Relaxed surfaces of Sr2Mg2Sb3 (C2/m)

Miller indices refer to the conventional cell with roughly a = 17.5 Å, b = 4.8 Å, c = 13.2 Å, beta = 125.8°. A slab's termination, or an adsorbate's site, needn't be the most stable one. Unless it was free, the lattice is the bulk crystal's, which may come from another functional.

A (10-1) slab (8 Mg, 12 Sb and 8 Sr atoms), relaxed in r2SCAN+rVV10:
28
Lattice="4.7177 0 0 0 14.4023 0 0 0 27.5764" pbc="T T F"
Mg 0 5.967 8.082
Sb 2.359 4.506 8.496
Sb 0 8.671 8.578
Sr 0 11.95 8.948
Sr 0 2.271 9.31
Mg 2.359 7.52 9.576
Sb 2.359 14.244 9.746
Sb 2.359 11.83 11.327
Mg 2.359 4.455 11.365
Sr 0 9.42 11.893
Sb 0 3.174 12.48
Sb 2.359 7.161 12.488
Sr 0 14.24 12.568
Mg 0 5.841 13.347
Mg 2.359 11.794 14.23
Sr 2.359 3.395 15.008
Sb 2.359 0.059 15.096
Sb 0 10.475 15.088
Sr 2.359 8.215 15.684
Sb 0 5.805 16.249
Mg 0 13.18 16.212
Sb 0 3.391 17.83
Mg 0 10.115 18.001
Sr 2.359 0.962 18.267
Sr 2.359 5.685 18.628
Sb 2.359 8.964 18.998
Sb 0 13.129 19.08
Mg 2.359 11.668 19.495

A (10-1) slab (8 Mg, 12 Sb and 8 Sr atoms), relaxed in r2SCAN+rVV10:
28
Lattice="4.7177 0 0 0 14.4023 0 0 0 27.0344" pbc="T T F"
Sb 0 6.205 7.849
Mg 0 13.079 8.125
Sr 2.359 3.811 8.341
Sb 0 1.384 8.91
Sb 2.359 11.783 8.932
Sr 2.359 8.41 9.031
Mg 2.359 0.09 9.897
Mg 0 5.873 10.638
Sr 0 11.92 11.529
Sb 2.359 4.559 11.614
Sb 0 8.592 11.582
Sr 0 2.288 12.161
Mg 2.359 7.321 12.596
Sb 2.359 14.364 12.927
Sb 2.359 11.795 14.107
Mg 2.359 4.436 14.439
Sr 0 9.469 14.874
Sb 2.359 7.198 15.42
Sb 0 3.165 15.453
Sr 0 14.239 15.505
Mg 0 5.883 16.397
Mg 2.359 11.667 17.137
Sr 2.359 3.347 18.003
Sb 0 10.373 18.125
Sb 2.359 14.376 18.103
Sr 2.359 7.946 18.693
Mg 0 13.08 18.909
Sb 0 5.552 19.185

A (100) slab (8 Mg, 12 Sb and 8 Sr atoms), relaxed in r2SCAN+rVV10:
28
Lattice="4.7177 0 0 0 13.083 0 0 0 29.9834" pbc="T T F"
Sr 0 8.318 8.054
Sb 0 5.369 9.199
Sb 2.359 9.634 9.665
Sr 2.359 2.941 10.159
Sb 0 0.643 10.35
Mg 2.359 6.712 10.271
Mg 0 10.932 10.807
Mg 0 5.136 12.056
Mg 2.359 9.157 12.626
Sb 0 2.298 12.704
Sr 2.359 12.892 13.007
Sb 2.359 6.338 13.13
Sb 0 10.449 13.602
Sr 2.359 3.429 14.793
Sr 0 7.481 15.19
Sb 2.359 0.461 16.382
Sb 0 4.572 16.853
Sr 0 11.101 16.976
Sb 2.359 8.612 17.279
Mg 0 1.753 17.358
Mg 2.359 5.774 17.928
Mg 2.359 13.061 19.176
Sb 2.359 10.267 19.634
Mg 0 4.198 19.712
Sr 0 7.969 19.825
Sb 0 1.277 20.319
Sb 2.359 5.542 20.785
Sr 2.359 2.592 21.93

A (111) slab (12 Mg, 18 Sb and 12 Sr atoms), relaxed in r2SCAN+rVV10:
42
Lattice="9.0089 0 0 -2.8591 12.4741 0 0 0 26.4995" pbc="T T F"
Sr 4.641 8.363 8.157
Sb 1.468 9.627 8.377
Mg 3.428 11.677 8.354
Mg 7.463 3.725 8.826
Sb 5.486 1.787 8.939
Sr 2.635 0.093 9.094
Sb 5.913 11.011 9.267
Sb 6.758 6.31 9.455
Sb 1.006 2.978 9.612
Sr 3.866 4.56 9.758
Sb 2.287 7.595 10.256
Mg 8.081 1.026 10.387
Mg 0.266 5.571 10.614
Sr -0.868 9.116 11.005
Sr 3.388 10.519 11.71
Mg 5.11 1.631 11.828
Mg 6.227 6.124 12.272
Sb 0.184 12.099 12.394
Sr 1.361 2.551 12.944
Sb 4.296 4.128 12.995
Sb 7.452 0.871 13.17
Sb 5.625 8.702 13.329
Sb -0.228 5.445 13.504
Sr 2.707 7.022 13.556
Sb 1.025 9.947 14.105
Mg 6.85 3.449 14.228
Mg -1.042 7.942 14.672
Sr -2.179 11.528 14.789
Sr 4.936 0.457 15.494
Mg 3.802 4.002 15.886
Mg 4.996 8.547 16.113
Sb 1.781 1.978 16.244
Sr 0.202 5.013 16.742
Sb 3.062 6.595 16.887
Sb 6.319 3.263 17.045
Sb 4.305 11.036 17.233
Sr 1.433 9.48 17.405
Sb -1.418 7.786 17.561
Mg 5.614 5.848 17.674
Mg -2.22 10.37 18.146
Sb -0.259 12.42 18.123
Sr 8.436 1.21 18.342

A (20-1) slab (8 Mg, 12 Sb and 8 Sr atoms), relaxed in r2SCAN+rVV10:
28
Lattice="4.7177 0 0 2.3588 10.663 0 0 0 32.9665" pbc="T T F"
Mg 4.718 9.672 7.844
Sb 2.359 8.152 7.864
Sb 2.359 0.791 10.111
Sr 4.718 7.064 10.101
Mg 2.359 9.842 10.124
Sr 4.718 2.871 11.039
Sb 2.359 5.177 11.769
Sb 2.359 7.965 12.533
Sr 4.718 10.271 13.274
Sb 4.718 1.81 14.14
Mg 2.359 3.424 14.145
Sr 4.718 6.389 14.458
Mg 4.718 0.02 16.352
Sb 2.359 4.991 16.496
Sb 4.718 9.073 16.47
Mg 4.718 3.381 16.614
Sr 2.359 7.675 18.509
Sb 4.718 1.591 18.826
Mg 4.718 10.64 18.821
Sr 2.359 3.793 19.693
Sb 4.718 6.099 20.433
Sb 4.718 8.887 21.198
Sr 4.718 0.53 21.928
Mg 4.718 4.222 22.843
Sb 2.359 2.61 22.855
Sr 2.359 7 22.866
Mg 2.359 4.392 25.122
Sb 4.718 5.912 25.102
